Relaxed structures: KNa2Au3P2

In KNa2Au3P2, a fraction x of the P atoms was replaced by Sb. Every composition used one cell of 8 atoms with 2 of these sites, and the atoms and the lattice relaxed.

KNa2Au3P2 (R-3m), relaxed in WC (GPAW):
{"group": "R-3m", "cell": {"a": 5.845, "c": 18.755}, "sites": [["Au", "9d", 0, 0.5, 0.5], ["K", "3a", 0, 0, 0], ["Na", "6c", 0, 0, 0.4132], ["P", "6c", 0, 0, 0.2593]]}

KNa2Au3P2 (R-3m), relaxed in SCAN (VASP):
{"group": "R-3m", "cell": {"a": 5.848, "c": 18.442}, "sites": [["Au", "9d", 0, 0.5, 0.5], ["K", "3a", 0, 0, 0], ["Na", "6c", 0, 0, 0.4144], ["P", "6c", 0, 0, 0.2579]]}

KNa2Au3P2 (R-3m), relaxed in revPBE0 (VASP):
{"group": "R-3m", "cell": {"a": 5.984, "c": 18.932}, "sites": [["Au", "9d", 0, 0.5, 0.5], ["K", "3a", 0, 0, 0], ["Na", "6c", 0, 0, 0.41], ["P", "6c", 0, 0, 0.2556]]}

KNa2Au3P2 (R-3m), relaxed in vdW-DF (SIESTA):
{"group": "R-3m", "cell": {"a": 6.063, "c": 18.935}, "sites": [["Au", "9d", 0, 0.5, 0.5], ["K", "3a", 0, 0, 0], ["Na", "6c", 0, 0, 0.4135], ["P", "6c", 0, 0, 0.2602]]}

KNa2Au3SbP (R3m), relaxed in PBEsol (our DFT code):
{"group": "R3m", "cell": {"a": 5.814, "c": 19.915}, "sites": [["Au", "9b", 0.0008, 0.5004, 0.507], ["K", "3a", 0, 0, 0.9976], ["Na", "3a", 0, 0, 0.4112], ["Na", "3a", 0, 0, 0.5767], ["P", "3a", 0, 0, 0.2594], ["Sb", "3a", 0, 0, 0.734]]}

KNa2Au3SbP (R3m), relaxed in WC (GPAW):
{"group": "R3m", "cell": {"a": 5.857, "c": 19.896}, "sites": [["Au", "9b", 0.0005, 0.5002, 0.5068], ["K", "3a", 0, 0, 0.9976], ["Na", "3a", 0, 0, 0.4112], ["Na", "3a", 0, 0, 0.5766], ["P", "3a", 0, 0, 0.2601], ["Sb", "3a", 0, 0, 0.7341]]}

KNa2Au3SbP (R3m), relaxed in SCAN (VASP):
{"group": "R3m", "cell": {"a": 5.877, "c": 19.582}, "sites": [["Au", "9b", 0.0004, 0.5002, 0.4929], ["K", "3a", 0, 0, 0.002], ["Na", "3a", 0, 0, 0.4253], ["Na", "3a", 0, 0, 0.5882], ["P", "3a", 0, 0, 0.7415], ["Sb", "3a", 0, 0, 0.2644]]}

KNa2Au3SbP (R3m), relaxed in revPBE0 (VASP):
{"group": "R3m", "cell": {"a": 6.005, "c": 20.174}, "sites": [["Au", "9b", 0.1671, 0.3342, 0.8404], ["K", "3a", 0, 0, 0.9988], ["Na", "3a", 0, 0, 0.4067], ["Na", "3a", 0, 0, 0.5788], ["P", "3a", 0, 0, 0.2565], ["Sb", "3a", 0, 0, 0.7379]]}

KNa2Au3SbP (R3m), relaxed in vdW-DF (SIESTA):
{"group": "R3m", "cell": {"a": 6.083, "c": 20.13}, "sites": [["Au", "9b", 0.1669, 0.3338, 0.8261], ["K", "3a", 0, 0, 0.0001], ["Na", "3a", 0, 0, 0.4251], ["Na", "3a", 0, 0, 0.5894], ["P", "3a", 0, 0, 0.7389], ["Sb", "3a", 0, 0, 0.2683]]}

KNa2Au3Sb2 (R-3m), relaxed in PBEsol (our DFT code):
{"group": "R-3m", "cell": {"a": 5.795, "c": 21.068}, "sites": [["Au", "9d", 0, 0.5, 0.5], ["K", "3a", 0, 0, 0], ["Na", "6c", 0, 0, 0.4231], ["Sb", "6c", 0, 0, 0.2671]]}

KNa2Au3Sb2 (R-3m), relaxed in r2SCAN (our DFT code):
{"group": "R-3m", "cell": {"a": 5.882, "c": 21.234}, "sites": [["Au", "9d", 0, 0.5, 0.5], ["K", "3a", 0, 0, 0], ["Na", "6c", 0, 0, 0.4221], ["Sb", "6c", 0, 0, 0.2656]]}

KNa2Au3Sb2 (R-3m), relaxed in revPBE0 (VASP):
{"group": "R-3m", "cell": {"a": 6.004, "c": 21.424}, "sites": [["Au", "9d", 0, 0.5, 0.5], ["K", "3a", 0, 0, 0], ["Na", "6c", 0, 0, 0.4199], ["Sb", "6c", 0, 0, 0.2631]]}
